Relaxed crystal structures

Ti3MoN4 (P63/mmc), relaxed in r2SCAN:
{"group": "P6_3/mmc", "cell": {"a": 2.929, "c": 20.798}, "sites": [["Ti", "2a", 0, 0, 0], ["Ti", "4f", "1/3", "2/3", 0.6175], ["Mo", "2d", "1/3", "2/3", 0.75], ["N", "4f", "1/3", "2/3", 0.0593], ["N", "4e", 0, 0, 0.1849]]}

Ti3MoN4 (P63/mmc), relaxed in r2SCAN:
{"group": "P6_3/mmc", "cell": {"a": 2.956, "c": 20.295}, "sites": [["Ti", "2a", 0, 0, 0], ["Ti", "4f", "1/3", "2/3", 0.6193], ["Mo", "2c", "1/3", "2/3", 0.25], ["N", "4f", "1/3", "2/3", 0.0611], ["N", "4e", 0, 0, 0.1848]]}

Ti3NbN4 (P-3m1), relaxed in r2SCAN:
{"group": "P-3m1", "cell": {"a": 2.987, "c": 20.225}, "sites": [["Nb", "2d", "1/3", "2/3", 0.0693], ["Ti", "2d", "1/3", "2/3", 0.8006], ["Ti", "2c", 0, 0, 0.3177], ["Ti", "2d", "1/3", "2/3", 0.44], ["N", "1a", 0, 0, 0], ["N", "2c", 0, 0, 0.1361], ["N", "2d", "1/3", "2/3", 0.2572], ["N", "2d", "1/3", "2/3", 0.6209], ["N", "1b", 0, 0, 0.5]]}

Ti3NbN4 (R-3m), relaxed in r2SCAN:
{"group": "R-3m", "cell": {"a": 2.989, "c": 60.625}, "sites": [["Nb", "6c", 0, 0, 0.0632], ["Ti", "6c", 0, 0, 0.3528], ["Ti", "6c", 0, 0, 0.4402], ["Ti", "6c", 0, 0, 0.8129], ["N", "3a", 0, 0, 0], ["N", "3b", 0, 0, 0.5], ["N", "6c", 0, 0, 0.7074], ["N", "6c", 0, 0, 0.7524], ["N", "6c", 0, 0, 0.1261]]}
